Relaxed structures: Pnma CaSc2O4(001) on P42/mnm SnO2(100)

1 cell of CaSc2O4(001) on 2 of SnO2(100), with [010] along [001]; the film is strained by +2.1% and +0.9% in the plane and −0.8% along its normal. The learned potential PET-MAD placed the film on the substrate, for up to three pairs of terminations. DFT then relaxed up to 6 Å on each side of the interface, with the rest of the substrate held and the rest of the film rigid, and the same atoms of each slab alone.

The strained slab of Pnma CaSc2O4(001) alone (8 Ca, 32 O and 16 Sc atoms), relaxed in r2SCAN+rVV10:
56
Lattice="3.2048 0 0 0 9.5039 0 0 0 34.56" pbc="T T F"
O 2.525 5.042 6.851
O 0.921 7.933 7.474
Ca 2.525 2.944 7.611
Sc 0.923 5.844 7.757
Sc 2.523 9.073 7.889
O 0.922 1.159 7.969
O 0.922 3.932 8.914
O 2.522 6.325 9.367
O 2.523 9.233 9.869
Sc 0.922 1.148 10.268
Sc 2.522 4.494 10.279
Ca 0.919 7.495 10.645
O 2.523 2.396 10.905
O 0.92 4.973 11.464
O 0.921 0.28 12.145
O 2.523 7.217 12.632
Ca 0.92 2.824 12.847
Sc 0.921 5.913 13.288
Sc 2.523 9.247 13.337
O 2.523 4.499 13.684
O 2.523 1.654 14.257
O 0.919 8.83 14.793
O 0.92 5.987 15.369
Sc 0.92 1.238 15.713
Sc 2.523 4.572 15.764
Ca 2.522 7.661 16.201
O 0.92 3.268 16.418
O 2.523 0.7 16.903
O 2.524 5.452 17.656
O 0.921 8.02 18.142
Ca 2.523 2.91 18.357
Sc 0.921 5.991 18.845
Sc 2.524 9.324 18.795
O 0.921 1.236 19.191
O 0.92 4.08 19.764
O 2.525 6.407 20.303
O 2.524 9.251 20.873
Sc 2.524 4.496 21.222
Sc 0.922 1.161 21.27
Ca 0.921 7.577 21.711
O 2.524 2.466 21.926
O 0.921 5.032 22.414
O 0.922 0.22 23.086
O 2.523 7.146 23.635
Ca 0.922 2.744 23.921
Sc 0.921 5.912 24.293
Sc 2.524 9.246 24.278
O 2.523 4.491 24.69
O 2.524 1.571 25.181
O 0.92 8.667 25.636
O 0.921 5.91 26.607
Sc 2.524 4.309 26.665
Sc 0.922 1.082 26.806
Ca 2.524 7.679 26.944
O 0.92 3.171 27.073
O 2.524 0.285 27.703
